Relaxed point defects in Sc7Ir8K15O30 (C2/m)

Each is one defect in a periodic cell, named by the atoms that it adds and removes. Nearby atoms may have rearranged, and its site needn't be the most stable one. Unless it was free, the lattice is the bulk crystal's, which may come from another functional.

K in place of one O atom (Ir24K46O89Sc21, charge -1, atomic moments summing to 2 μB), loosely relaxed in r2SCAN:
180
Lattice="0 -9.7464 0 11.6822 -4.8732 0.0257 -4.1775 0 20.9236" pbc="T T T"
Sc 0.022 -6.512 0.011
Sc 0.022 -3.236 0.011
Sc 0.002 -0.001 0.005
K 8.57 -9.73 0.066
O 6.775 -4.871 0.439
O 6.753 -11.387 0.454
O 6.748 -8.096 0.457
K 3.153 -8.123 0.68
K 3.152 -1.623 0.678
K 3.038 -4.872 0.792
O 10.675 -12.99 1.039
O 10.674 -6.504 1.039
O 10.766 -9.748 1.1
Ir 5.914 -9.743 1.442
Ir 5.924 -6.477 1.451
Ir 5.927 -3.262 1.451
O 1.207 -9.747 1.78
O 1.213 -6.525 1.801
O 1.212 -3.222 1.801
K 8.778 -4.871 2.117
K 8.791 -11.48 2.267
K 8.791 -8.003 2.276
O 5.103 -11.378 2.473
O 5.101 -8.109 2.474
O 5.105 -4.869 2.493
Sc 0.218 -8.127 2.78
Sc 0.227 -4.874 2.804
Sc 0.219 -1.618 2.78
O 6.992 -9.743 3.252
O 6.997 -6.487 3.284
O 6.999 -3.254 3.284
K 3.31 -9.744 3.5
K 3.315 -6.501 3.517
K 3.315 -3.239 3.519
O 10.892 -11.371 3.837
O 10.892 -8.121 3.837
O 10.875 -4.873 3.821
Ir 6.159 -11.37 4.271
Ir 6.158 -8.117 4.271
Ir 6.155 -4.871 4.28
O 1.424 -8.127 4.557
O 1.438 -4.872 4.57
O 1.423 -1.618 4.556
K 9.004 -13.012 4.976
K 9 -9.745 4.952
K 9.003 -6.478 4.978
O 5.324 -9.744 5.282
O 5.322 -6.5 5.292
O 5.324 -3.241 5.291
Sc 0.419 -9.746 5.542
Sc 0.424 -6.498 5.549
Sc 0.423 -3.247 5.548
O 7.206 -11.369 6.083
O 7.204 -8.121 6.084
O 7.202 -4.872 6.094
K 3.525 -11.366 6.304
K 3.526 -8.126 6.304
K 3.528 -4.87 6.307
O -0.59 -8.122 6.558
O -0.591 -4.873 6.556
O -0.591 -1.624 6.558
Ir 6.369 -12.992 7.104
Ir 6.371 -9.746 7.102
Ir 6.369 -6.498 7.104
O 1.646 -9.747 7.303
O 1.648 -6.498 7.306
O 1.647 -3.247 7.305
K 9.207 -11.369 7.739
K 9.206 -8.125 7.739
K 9.203 -4.872 7.747
O 5.529 -11.367 8.118
O 5.53 -8.124 8.117
O 5.524 -4.872 8.113
Sc 0.628 -8.123 8.289
Sc 0.628 -4.871 8.29
Sc 0.627 -1.624 8.289
O 7.432 -12.996 8.91
O 7.439 -9.746 8.907
O 7.431 -6.497 8.909
K 3.701 -9.746 9.094
K 3.702 -6.503 9.087
K 3.702 -3.244 9.087
O -0.372 -9.747 9.245
O -0.366 -6.499 9.249
O -0.368 -3.249 9.249
Ir 6.592 -11.369 9.928
Ir 6.591 -8.125 9.928
Ir 6.581 -4.873 9.924
O 1.827 -8.12 10.037
O 1.827 -4.874 10.035
O 1.826 -1.63 10.036
K 9.568 -12.99 10.469
K 9.575 -9.747 10.484
K 9.566 -6.506 10.47
O 5.651 -12.989 10.886
O 5.655 -9.747 10.887
O 5.651 -6.504 10.884
Ir 0.87 -9.749 10.981
Ir 0.877 -6.498 10.989
Ir 0.875 -3.251 10.988
O 7.818 -11.366 11.673
O 7.817 -8.131 11.673
O 7.805 -4.875 11.651
K 3.757 -11.36 11.82
K 3.758 -8.136 11.821
K 3.769 -4.876 11.768
O 0.022 -8.12 11.982
O 0.031 -4.876 12.008
O 0.019 -1.63 11.98
Sc 6.85 -12.994 12.657
Sc 6.835 -9.75 12.665
Sc 6.847 -6.505 12.656
O 1.926 -9.748 12.778
O 1.944 -6.484 12.782
O 1.941 -3.266 12.78
K -1.772 -9.749 13.116
K -1.722 -6.501 13.196
K -1.723 -3.251 13.196
O 5.857 -4.876 13.631
O 5.829 -11.378 13.656
O 5.829 -8.122 13.655
Ir 1.074 -8.13 13.802
Ir 1.1 -4.876 13.82
Ir 1.072 -1.619 13.799
O 8.097 -12.981 14.363
O 8.072 -9.749 14.386
O 8.094 -6.519 14.363
K 3.907 -6.447 14.476
K 3.905 -3.313 14.461
K 3.905 -9.747 14.621
O 0.174 -9.748 14.677
O 0.268 -6.495 14.845
O 0.266 -3.256 14.843
Sc 7.096 -11.373 15.408
Sc 7.092 -8.126 15.408
Sc 7.128 -4.876 15.401
O 2.109 -11.388 15.596
O 2.115 -8.109 15.599
O 2.146 -4.874 15.645
K -1.439 -8.153 16.007
K -1.488 -4.876 16.02
K -1.442 -1.599 16.005
O 6.156 -13.042 16.378
O 6.06 -9.751 16.413
O 6.152 -6.458 16.377
Ir 1.311 -6.502 16.679
Ir 1.308 -3.249 16.677
Ir 1.464 -9.748 16.754
K 4.096 -11.835 17.01
K 4.098 -7.675 17.039
O -3.346 -9.752 17.15
O -3.369 -6.496 17.138
O -3.371 -3.257 17.138
K 4.191 -4.876 17.488
O 0.572 -11.341 17.713
O 0.576 -8.156 17.714
O 0.503 -4.875 17.723
Sc 7.329 -13.004 18.184
Sc 7.367 -9.749 18.183
Sc 7.328 -6.496 18.183
K 4.331 -9.769 18.461
O 2.381 -6.483 18.483
O 2.381 -3.262 18.48
K -1.215 -9.748 18.822
K -1.211 -3.229 18.85
K -1.211 -6.522 18.851
O 6.3 -11.372 19.188
O 6.293 -8.129 19.188
O 6.305 -4.876 19.171
Ir 1.674 -11.279 19.461
Ir 1.678 -8.211 19.462
Ir 1.534 -4.873 19.557
O -3.166 -8.129 19.928
O -3.165 -4.875 19.924
O -3.169 -1.624 19.926
K 4.359 -12.972 20.235
K 4.358 -6.516 20.236
O 0.772 -9.745 20.519
O 0.642 -6.361 20.66
O 0.644 -3.381 20.66

K in place of one Sc atom (Ir24K46O90Sc20, charge -2), relaxed in r2SCAN:
180
Lattice="0 -9.7464 0 11.6822 -4.8732 0.0257 -4.1775 0 20.9236" pbc="T T T"
Sc -0.001 -6.502 -0.001
Sc 0 -3.246 0
K 0.002 -0.001 -0.001
O 6.78 -11.372 0.411
O 6.779 -8.121 0.411
O 6.783 -4.873 0.41
K 3.041 -8.141 0.691
K 3.076 -4.874 0.672
K 3.039 -1.603 0.692
O 10.704 -9.747 1.056
O 10.597 -12.733 1.217
O 10.596 -6.761 1.217
Ir 5.939 -9.746 1.425
Ir 5.947 -6.498 1.423
Ir 5.947 -3.249 1.423
O 1.259 -6.485 1.803
O 1.26 -3.263 1.802
O 1.333 -9.745 2.106
K 8.854 -4.872 2.104
K 8.783 -11.304 2.177
K 8.783 -8.187 2.178
O 5.11 -11.373 2.438
O 5.11 -8.12 2.438
O 5.113 -4.873 2.437
Sc 0.214 -8.118 2.778
Sc 0.218 -4.874 2.768
Sc 0.213 -1.63 2.777
O 6.969 -9.746 3.248
O 6.993 -6.497 3.231
O 6.993 -3.249 3.231
K 3.304 -6.507 3.506
K 3.303 -3.239 3.507
K 3.342 -9.747 3.595
O 10.904 -11.334 3.889
O 10.904 -8.158 3.888
O 10.862 -4.876 3.879
Ir 6.166 -4.873 4.246
Ir 6.159 -11.374 4.252
Ir 6.159 -8.118 4.252
O 1.436 -8.099 4.639
O 1.458 -4.873 4.593
O 1.436 -1.647 4.64
K 9.028 -12.988 4.919
K 9.027 -6.506 4.919
K 9.028 -9.745 4.952
O 5.345 -9.746 5.284
O 5.336 -6.493 5.269
O 5.337 -3.253 5.269
Sc 0.43 -9.747 5.542
Sc 0.436 -6.493 5.551
Sc 0.436 -3.254 5.551
O 7.215 -11.373 6.06
O 7.214 -8.119 6.061
O 7.216 -4.874 6.057
K 3.535 -11.377 6.318
K 3.536 -8.116 6.319
K 3.535 -4.873 6.306
O -0.587 -8.122 6.605
O -0.58 -4.874 6.613
O -0.588 -1.626 6.605
Ir 6.386 -12.996 7.083
Ir 6.392 -9.747 7.088
Ir 6.386 -6.496 7.084
O 1.669 -9.747 7.343
O 1.673 -6.494 7.356
O 1.674 -3.253 7.355
K 9.229 -11.373 7.737
K 9.229 -8.12 7.739
K 9.229 -4.873 7.73
O 5.548 -11.371 8.101
O 5.548 -8.122 8.102
O 5.546 -4.873 8.1
Sc 0.647 -8.122 8.299
Sc 0.649 -4.872 8.308
Sc 0.646 -1.626 8.299
O 7.455 -12.996 8.89
O 7.458 -9.746 8.894
O 7.455 -6.496 8.89
K 3.715 -9.746 9.104
K 3.719 -6.496 9.109
K 3.72 -3.251 9.109
O -0.335 -9.747 9.297
O -0.338 -6.5 9.3
O -0.338 -3.247 9.3
Ir 6.611 -11.372 9.91
Ir 6.611 -8.121 9.911
Ir 6.61 -4.873 9.911
O 1.831 -8.123 10.083
O 1.834 -4.873 10.089
O 1.832 -1.624 10.083
K -2.088 -8.126 10.461
K -2.089 -4.873 10.461
K -2.09 -1.62 10.462
O 5.673 -12.995 10.865
O 5.67 -9.746 10.859
O 5.672 -6.497 10.865
Ir 0.894 -9.747 11.037
Ir 0.893 -6.498 11.037
Ir 0.893 -3.248 11.037
O 7.842 -11.373 11.648
O 7.842 -8.12 11.648
O 7.839 -4.872 11.651
K 3.785 -11.369 11.839
K 3.785 -8.124 11.838
K 3.789 -4.873 11.844
O 0.049 -8.123 12.058
O 0.046 -4.873 12.055
O 0.049 -1.624 12.058
Sc 6.858 -12.993 12.649
Sc 6.855 -9.747 12.64
Sc 6.857 -6.498 12.648
O 1.958 -9.746 12.847
O 1.956 -6.497 12.846
O 1.956 -3.249 12.847
K -1.724 -9.747 13.218
K -1.725 -6.5 13.209
K -1.725 -3.247 13.21
O 5.831 -11.367 13.592
O 5.83 -8.126 13.592
O 5.836 -4.873 13.606
Ir 1.118 -8.123 13.864
Ir 1.113 -4.873 13.86
Ir 1.118 -1.623 13.864
O 8.092 -12.994 14.343
O 8.083 -9.746 14.334
O 8.091 -6.498 14.343
K 3.969 -9.747 14.642
K 3.968 -6.504 14.628
K 3.97 -3.243 14.63
O 0.289 -9.746 14.891
O 0.29 -6.5 14.887
O 0.29 -3.247 14.888
Sc 7.069 -11.365 15.397
Sc 7.067 -8.127 15.396
Sc 7.074 -4.873 15.406
O 2.168 -11.367 15.679
O 2.168 -8.126 15.679
O 2.159 -4.873 15.664
K -1.524 -8.114 16.029
K -1.523 -4.874 15.995
K -1.523 -1.632 16.029
O 6.069 -12.972 16.31
O 6.068 -6.52 16.308
O 6.046 -9.747 16.355
Ir 1.339 -9.747 16.703
Ir 1.345 -6.501 16.696
Ir 1.345 -3.246 16.696
O -3.357 -9.747 17.07
O -3.399 -6.46 17.059
O -3.4 -3.284 17.059
K 4.201 -11.38 17.442
K 4.201 -8.112 17.443
K 4.163 -4.874 17.354
O 0.511 -11.371 17.717
O 0.511 -8.123 17.717
O 0.535 -4.874 17.7
Sc 7.29 -12.993 18.171
Sc 7.288 -9.746 18.178
Sc 7.291 -6.5 18.17
O 2.391 -9.746 18.511
O 2.394 -6.5 18.51
O 2.394 -3.247 18.51
K -1.349 -9.747 18.844
K -1.278 -6.432 18.77
O 6.171 -4.873 18.845
K -1.278 -3.316 18.77
O 6.246 -11.357 19.147
O 6.247 -8.135 19.147
Ir 1.557 -11.371 19.525
Ir 1.557 -8.122 19.526
Ir 1.565 -4.873 19.523
O -3.092 -7.858 19.729
O -3.092 -1.889 19.729
O -3.2 -4.873 19.891
K 4.465 -13.017 20.257
K 4.428 -9.746 20.275
K 4.465 -6.478 20.257
O 0.721 -9.747 20.538
O 0.725 -6.498 20.537
O 0.725 -3.248 20.537

Sc in place of one O atom (Ir24K45O89Sc22, charge +1), loosely relaxed in r2SCAN:
180
Lattice="0 -9.7464 0 11.6822 -4.8732 0.0257 -4.1775 0 20.9236" pbc="T T T"
O 6.777 -11.371 0.411
O 6.779 -8.126 0.413
O 6.784 -4.876 0.411
K 3.105 -8.128 0.688
K 3.105 -4.878 0.686
K 3.103 -1.634 0.681
O 10.684 -13.024 1.026
O 10.681 -9.763 1.034
O 10.685 -6.515 1.037
Ir 5.941 -9.75 1.418
Ir 5.953 -6.501 1.421
Ir 5.95 -3.253 1.419
O 1.227 -9.78 1.758
O 1.222 -6.523 1.76
O 1.22 -3.277 1.765
K 8.796 -11.391 2.096
K 8.799 -8.131 2.11
K 8.799 -4.888 2.115
O 5.115 -11.381 2.433
O 5.119 -8.126 2.44
O 5.127 -4.881 2.438
Sc 0.216 -8.181 2.706
Sc 0.224 -4.91 2.717
Sc 0.221 -1.648 2.725
O 6.987 -9.759 3.213
O 7.009 -6.507 3.228
O 7 -3.257 3.225
K 3.335 -9.779 3.487
K 3.332 -6.514 3.481
K 3.332 -3.28 3.479
O 10.895 -11.438 3.756
O 10.909 -8.142 3.807
O 10.919 -4.927 3.812
Ir 6.17 -11.382 4.237
Ir 6.18 -8.129 4.24
Ir 6.179 -4.883 4.242
O 1.453 -8.19 4.518
O 1.419 -4.921 4.537
O 1.454 -1.693 4.557
K 8.966 -9.769 4.835
K 9.019 -13.026 4.9
K 9.031 -6.51 4.926
O 5.363 -9.755 5.271
O 5.357 -6.511 5.262
O 5.351 -3.263 5.262
Sc 0.426 -6.64 5.389
Sc 0.428 -3.274 5.434
Sc 0.437 -9.812 5.535
O 7.235 -11.391 6.029
O 7.25 -8.11 6.042
O 7.223 -4.879 6.055
K 3.563 -11.416 6.289
K 3.554 -8.157 6.278
K 3.542 -4.924 6.266
O -0.737 -4.949 6.369
O -0.557 -8.202 6.517
O -0.511 -1.723 6.589
Ir 6.409 -13.001 7.073
Ir 6.448 -9.743 7.066
Ir 6.408 -6.502 7.078
O 1.598 -6.549 7.234
O 1.685 -9.827 7.322
O 1.719 -3.472 7.494
K 9.149 -11.463 7.717
K 9.231 -4.898 7.731
K 9.215 -8.109 7.763
Sc 0.324 -5.129 7.925
O 5.628 -11.329 8.073
O 5.603 -8.146 8.081
O 5.545 -4.878 8.091
Sc 0.653 -8.216 8.316
Sc 0.694 -1.658 8.341
O 7.458 -13.016 8.902
O 7.504 -9.743 8.899
O 7.46 -6.485 8.902
K 3.837 -6.627 9.041
K 3.753 -9.716 9.117
K 4.031 -3.042 9.066
O -0.379 -6.566 9.209
O -0.343 -9.811 9.266
O -0.119 -3.463 9.345
Sc 1.852 -4.42 9.657
Ir 6.651 -11.362 9.923
Ir 6.635 -8.122 9.92
Ir 6.601 -4.875 9.928
O 1.841 -8.105 10.031
O 1.881 -11.271 10.098
K -2.074 -8.165 10.511
K -2.064 -4.901 10.505
K -2.072 -1.635 10.509
O 5.698 -12.976 10.907
O 5.707 -9.743 10.871
O 5.671 -6.506 10.882
Ir 0.979 -6.399 10.903
Ir 0.837 -9.677 11.092
Ir 0.979 -3.105 11.193
O 7.835 -11.367 11.679
O 7.836 -8.118 11.676
O 7.806 -4.877 11.672
K 3.787 -11.302 11.902
K 3.748 -8.105 11.854
O 0.119 -4.798 12.035
K 3.866 -4.848 12.003
O -0.098 -8.213 12.194
O -0.131 -1.359 12.237
Sc 6.859 -12.975 12.693
Sc 6.852 -9.735 12.677
Sc 6.848 -6.501 12.677
O 1.929 -6.455 12.788
O 1.914 -9.687 12.874
O 1.974 -3.136 12.951
K -1.693 -6.448 13.215
K -1.718 -3.211 13.247
K -1.848 -9.681 13.374
O 5.824 -8.116 13.64
O 5.833 -11.354 13.65
O 5.841 -4.861 13.667
Ir 1.074 -11.284 13.927
Ir 1.082 -8.072 13.874
Ir 1.128 -4.827 13.877
O 8.037 -12.957 14.422
O 8.06 -9.73 14.401
O 8.036 -6.501 14.412
K 3.932 -9.714 14.666
K 3.929 -6.491 14.665
K 3.96 -3.207 14.709
O 0.268 -9.669 14.94
O 0.286 -6.442 14.896
O 0.286 -3.212 14.923
Sc 7.056 -11.351 15.423
Sc 7.05 -8.114 15.418
Sc 7.039 -4.865 15.433
O 2.169 -11.338 15.72
O 2.169 -8.079 15.711
O 2.156 -4.842 15.703
K -1.518 -8.066 16.036
K -1.517 -4.845 16.026
K -1.516 -1.6 16.033
O 6.056 -12.985 16.427
O 6.055 -9.735 16.419
O 6.052 -6.488 16.421
Ir 1.334 -9.708 16.721
Ir 1.325 -6.465 16.711
Ir 1.331 -3.22 16.72
O -3.402 -9.738 17.139
O -3.405 -6.484 17.145
O -3.406 -3.241 17.14
K 4.177 -11.35 17.466
K 4.176 -8.112 17.46
K 4.172 -4.864 17.457
O 0.501 -11.343 17.733
O 0.498 -8.091 17.733
O 0.494 -4.845 17.733
Sc 7.282 -12.991 18.168
Sc 7.282 -9.741 18.17
Sc 7.282 -6.497 18.167
O 2.383 -9.732 18.529
O 2.376 -6.484 18.52
O 2.382 -3.236 18.525
K -1.295 -9.733 18.815
K -1.297 -6.482 18.824
K -1.297 -3.235 18.817
O 6.285 -11.372 19.189
O 6.285 -8.122 19.188
O 6.284 -4.876 19.185
Ir 1.55 -11.359 19.531
Ir 1.549 -8.11 19.531
Ir 1.55 -4.862 19.531
O -3.178 -8.128 19.913
O -3.18 -4.878 19.916
O -3.179 -1.632 19.911
K 4.399 -12.997 20.239
K 4.401 -9.747 20.244
K 4.398 -6.5 20.24
O 0.716 -9.738 20.541
O 0.72 -6.489 20.548
O 0.72 -3.243 20.544
Sc 7.505 -11.384 20.92
Sc 7.504 -8.134 20.924
Sc 7.503 -4.889 20.912

Sc in place of one O atom (Ir24K45O89Sc22, charge +3), loosely relaxed in r2SCAN:
180
Lattice="0 -9.7464 0 11.6822 -4.8732 0.0257 -4.1775 0 20.9236" pbc="T T T"
O 6.778 -11.37 0.385
O 6.777 -8.123 0.386
O 6.785 -4.873 0.39
K 3.117 -8.123 0.667
K 3.12 -4.872 0.663
K 3.117 -1.624 0.668
O 10.686 -9.746 1.043
O 10.698 -13.003 1.054
O 10.698 -6.488 1.052
Ir 5.946 -9.746 1.395
Ir 5.954 -6.497 1.4
Ir 5.955 -3.249 1.399
O 1.23 -9.744 1.79
O 1.216 -6.493 1.785
O 1.214 -3.252 1.787
K 8.788 -11.375 2.092
K 8.787 -8.117 2.091
K 8.797 -4.873 2.105
O 5.119 -11.37 2.416
O 5.118 -8.122 2.416
O 5.127 -4.873 2.418
Sc 0.225 -8.144 2.724
Sc 0.221 -4.875 2.687
Sc 0.226 -1.597 2.722
O 6.983 -9.746 3.203
O 6.995 -6.496 3.216
O 6.995 -3.251 3.216
K 3.327 -3.246 3.45
K 3.339 -9.744 3.49
K 3.327 -6.499 3.451
O 10.884 -11.389 3.81
O -0.742 -9.744 3.836
O 10.884 -8.101 3.806
Ir 6.163 -11.374 4.219
Ir 6.163 -8.119 4.219
Ir 6.163 -4.873 4.224
O 1.451 -8.091 4.6
O 1.396 -4.87 4.591
O 1.451 -1.651 4.598
K 9.006 -13.021 4.907
K 8.943 -9.747 4.854
K 9.006 -6.472 4.906
O 5.331 -6.502 5.242
O 5.331 -3.244 5.242
O 5.356 -9.747 5.268
Sc 0.357 -6.515 5.399
Sc 0.353 -3.226 5.395
Sc 0.469 -9.745 5.562
O 7.219 -11.414 6.024
O 7.219 -8.079 6.024
O 7.169 -4.873 6.067
K 3.555 -4.872 6.155
K 3.557 -11.386 6.306
K 3.557 -8.107 6.306
O -0.73 -4.87 6.446
O -0.488 -8.062 6.609
O -0.486 -1.683 6.609
Ir 6.459 -9.747 7.047
Ir 6.353 -6.495 7.071
Ir 6.353 -3.251 7.072
O 1.681 -9.746 7.396
K 9.117 -11.465 7.719
K 9.117 -8.025 7.718
K 9.221 -4.873 7.72
O 1.752 -6.237 7.753
O 1.754 -3.516 7.76
O 5.631 -11.305 8.071
O 5.633 -8.189 8.07
O 5.424 -4.873 8.12
Sc 0.038 -4.872 8.203
Sc 0.648 -8.137 8.391
Sc 0.645 -1.606 8.393
O 7.407 -13.031 8.895
O 7.507 -9.746 8.889
O 7.406 -6.461 8.895
Sc 2.401 -4.879 9.063
K 3.726 -9.746 9.154
K 4.039 -6.864 9.186
K 4.034 -2.887 9.188
O -0.344 -9.745 9.289
O -0.454 -6.489 9.326
O -0.454 -3.255 9.324
Ir 6.656 -11.36 9.93
Ir 6.655 -8.133 9.93
Ir 6.56 -4.873 9.944
O 1.847 -8.05 10.102
O 1.847 -1.696 10.101
K 9.539 -13.017 10.519
K 9.539 -6.475 10.519
K 9.49 -9.746 10.588
O 5.713 -12.964 10.934
O 5.721 -9.747 10.88
O 5.713 -6.528 10.934
Ir 0.919 -9.747 11.03
Ir 0.939 -6.311 10.977
Ir 0.934 -3.432 10.979
O 7.819 -11.377 11.692
O 7.818 -8.115 11.692
O 7.794 -4.873 11.656
K 3.8 -11.359 11.932
K 3.799 -8.132 11.932
O 0.082 -8.126 11.997
K 3.902 -4.872 11.988
O 0.084 -1.623 11.996
O 0.015 -4.872 12.068
Sc 6.867 -12.989 12.722
Sc 6.847 -9.747 12.716
Sc 6.867 -6.503 12.723
O 1.966 -9.747 12.817
O 1.955 -6.448 12.793
O 1.954 -3.297 12.793
K -1.722 -9.747 13.212
K -1.735 -6.522 13.241
K -1.736 -3.226 13.241
O 5.844 -11.37 13.67
O 5.844 -8.123 13.67
O 5.856 -4.873 13.681
Ir 1.12 -8.112 13.818
Ir 1.121 -1.635 13.819
Ir 1.109 -4.873 13.862
O 8.094 -12.996 14.403
O 8.087 -9.746 14.395
O 8.094 -6.496 14.403
K 3.965 -9.746 14.691
K 3.969 -6.503 14.692
K 3.97 -3.242 14.693
O 0.313 -9.746 14.833
O 0.29 -6.502 14.861
O 0.289 -3.244 14.862
Sc 7.084 -11.368 15.444
Sc 7.083 -8.124 15.444
Sc 7.085 -4.873 15.447
O 2.151 -11.374 15.646
O 2.151 -8.118 15.645
O 2.156 -4.873 15.653
K -1.498 -8.129 16.022
K -1.503 -4.873 16.026
K -1.498 -1.617 16.022
O 6.085 -12.993 16.416
O 6.086 -9.746 16.416
O 6.085 -6.498 16.416
Ir 1.334 -9.746 16.666
Ir 1.334 -6.498 16.678
Ir 1.334 -3.247 16.678
O -3.383 -9.746 17.149
O -3.384 -6.497 17.146
O -3.384 -3.248 17.145
K 4.186 -11.369 17.444
K 4.186 -8.122 17.445
K 4.188 -4.874 17.446
O 0.514 -11.369 17.691
O 0.514 -8.123 17.691
O 0.514 -4.873 17.699
Sc 7.297 -12.994 18.176
Sc 7.299 -9.745 18.181
Sc 7.298 -6.498 18.176
O 2.378 -9.746 18.476
O 2.383 -6.498 18.483
O 2.383 -3.248 18.483
K -1.283 -9.747 18.808
K -1.283 -6.499 18.81
K -1.283 -3.247 18.809
O 6.299 -11.371 19.189
O 6.299 -8.12 19.189
O 6.299 -4.873 19.189
Ir 1.558 -11.369 19.497
Ir 1.558 -8.123 19.497
Ir 1.562 -4.874 19.501
O -3.174 -8.122 19.924
O -3.176 -4.872 19.926
O -3.174 -1.624 19.923
K 4.401 -12.995 20.229
K 4.398 -9.746 20.225
K 4.402 -6.497 20.229
O 0.73 -9.746 20.513
O 0.736 -6.498 20.518
O 0.737 -3.248 20.518
Sc 7.509 -11.377 20.919
Sc 7.508 -4.873 20.915
Sc -4.173 -3.243 20.894

Sc in place of one O atom (Ir24K45O89Sc22, charge -1), loosely relaxed in r2SCAN:
180
Lattice="0 -9.7464 0 11.6822 -4.8732 0.0257 -4.1775 0 20.9236" pbc="T T T"
Sc 0.007 -6.515 0.012
Sc 11.675 -4.873 0.034
Sc 0.008 -3.232 0.012
O 6.773 -11.42 0.477
O 6.774 -8.072 0.477
O 6.729 -4.873 0.461
K 3.138 -8.138 0.704
K 3.139 -1.611 0.704
K 2.95 -4.873 0.866
O 10.66 -12.999 1.033
O 10.661 -6.494 1.032
O 10.715 -9.747 1.089
Ir 5.957 -9.746 1.451
Ir 5.897 -6.475 1.481
Ir 5.897 -3.27 1.481
O 1.19 -9.746 1.785
O 1.17 -6.533 1.803
O 1.169 -3.215 1.803
K 8.759 -4.873 2.132
K 8.77 -11.414 2.2
K 8.771 -8.078 2.201
O 5.106 -11.361 2.483
O 5.106 -8.131 2.483
O 5.076 -4.873 2.52
Sc 0.191 -8.128 2.785
Sc 0.186 -4.875 2.808
Sc 0.191 -1.617 2.785
O 6.994 -9.746 3.275
O 7.004 -6.5 3.285
O 7.004 -3.246 3.285
K 3.302 -9.746 3.516
K 3.302 -6.517 3.526
K 3.303 -3.229 3.526
O 10.87 -11.37 3.841
O 10.871 -8.124 3.84
O 10.862 -4.873 3.829
Ir 6.158 -11.37 4.28
Ir 6.158 -8.123 4.28
Ir 6.16 -4.873 4.286
O 1.411 -8.128 4.557
O 1.422 -4.873 4.558
O 1.411 -1.619 4.556
K 8.999 -13.003 4.964
K 8.996 -9.746 4.958
K 8.999 -6.492 4.964
O 5.322 -9.747 5.296
O 5.324 -6.5 5.295
O 5.324 -3.246 5.295
Sc 0.413 -9.747 5.547
Sc 0.418 -6.499 5.553
Sc 0.417 -3.248 5.552
O 7.206 -11.371 6.09
O 7.206 -8.122 6.09
O 7.209 -4.873 6.095
K 3.529 -11.369 6.312
K 3.53 -8.125 6.314
K 3.527 -4.873 6.304
O -0.589 -8.121 6.563
O -0.588 -4.874 6.564
O -0.591 -1.627 6.563
Ir 6.376 -9.746 7.109
Ir 6.373 -6.498 7.106
Ir 6.373 -3.249 7.107
O 1.65 -9.747 7.303
O 1.651 -6.498 7.303
O 1.651 -3.249 7.302
K 9.214 -11.37 7.74
K 9.213 -8.124 7.741
K 9.209 -4.873 7.739
O 5.537 -11.369 8.123
O 5.537 -8.124 8.123
O 5.525 -4.873 8.109
Sc 0.636 -8.124 8.291
Sc 0.64 -4.872 8.294
Sc 0.635 -1.624 8.29
O 7.439 -12.998 8.908
O 7.452 -9.747 8.909
O 7.438 -6.495 8.908
K 3.713 -9.746 9.1
K 3.712 -6.5 9.094
K 3.713 -3.246 9.092
O -0.366 -9.747 9.241
O -0.351 -6.497 9.257
O -0.352 -3.25 9.258
Ir 6.605 -11.369 9.927
Ir 6.604 -8.124 9.927
Ir 6.583 -4.872 9.918
O 1.839 -8.12 10.035
O 1.848 -4.873 10.038
O 1.839 -1.628 10.034
K 9.577 -12.988 10.46
K 9.576 -6.506 10.462
K -2.089 -4.874 10.461
O 5.66 -12.987 10.883
O 5.669 -9.747 10.887
O 5.66 -6.506 10.882
Ir 0.88 -9.748 10.976
Ir 0.899 -6.495 10.993
Ir 0.899 -3.252 10.993
O 7.802 -4.873 11.637
O 7.84 -11.368 11.669
O 7.838 -8.126 11.67
K 3.771 -11.363 11.826
K 3.772 -8.13 11.826
K 3.791 -4.874 11.797
O 0.033 -8.117 11.976
O 0.056 -4.874 12.012
O 0.033 -1.631 11.977
Sc 6.855 -12.989 12.649
Sc 6.854 -6.505 12.648
Sc 6.856 -9.748 12.653
O 1.936 -9.747 12.768
O 1.976 -6.483 12.79
O 1.976 -3.265 12.79
K -1.796 -9.747 13.066
K -1.697 -6.5 13.197
K -1.698 -3.247 13.196
O 5.854 -11.372 13.645
O 5.854 -8.123 13.645
O 5.871 -4.873 13.635
Ir 1.09 -8.125 13.786
Ir 1.129 -4.874 13.823
Ir 1.089 -1.623 13.787
O 8.111 -12.977 14.359
O 8.094 -9.747 14.386
O 8.109 -6.517 14.359
O 0.111 -9.747 14.596
K 3.937 -9.747 14.605
K 3.943 -6.473 14.552
K 3.943 -3.276 14.552
O 0.301 -6.494 14.851
O 0.301 -3.255 14.851
Sc 7.122 -11.373 15.394
Sc 7.121 -8.122 15.394
Sc 7.136 -4.872 15.389
O 2.156 -11.388 15.583
O 2.156 -8.106 15.583
O 2.175 -4.874 15.639
K -1.425 -8.144 15.998
K -1.479 -4.874 16.027
K -1.425 -1.607 15.997
O 6.16 -13.038 16.368
O 6.055 -9.748 16.405
O 6.161 -6.455 16.367
Ir 1.45 -9.747 16.641
Ir 1.359 -6.494 16.678
Ir 1.359 -3.254 16.678
O -3.33 -9.747 17.15
O -3.382 -6.491 17.14
O -3.382 -3.255 17.139
K 4.32 -11.661 17.226
K 4.321 -7.832 17.227
K 4.186 -4.872 17.432
O 0.612 -11.357 17.713
O 0.613 -8.137 17.713
O 0.519 -4.874 17.711
Sc 7.345 -13.007 18.178
Sc 7.276 -9.746 18.187
Sc 7.346 -6.487 18.178
Sc 2.891 -9.747 18.465
O 2.405 -6.434 18.505
O 2.404 -3.313 18.505
K -1.187 -9.748 18.825
K -1.233 -6.494 18.851
K -1.234 -3.254 18.852
O 6.255 -11.372 19.172
O 6.256 -8.12 19.172
O 6.311 -4.874 19.159
Ir 1.677 -11.403 19.533
Ir 1.677 -8.089 19.533
Ir 1.487 -4.874 19.586
O -3.171 -8.12 19.928
O -3.211 -4.874 19.93
O -3.171 -1.627 19.928
K 4.365 -13.016 20.258
K 4.365 -6.473 20.259
O 0.816 -9.746 20.53
K 4.542 -9.744 20.598
O 0.529 -6.302 20.736
O 0.53 -3.444 20.736
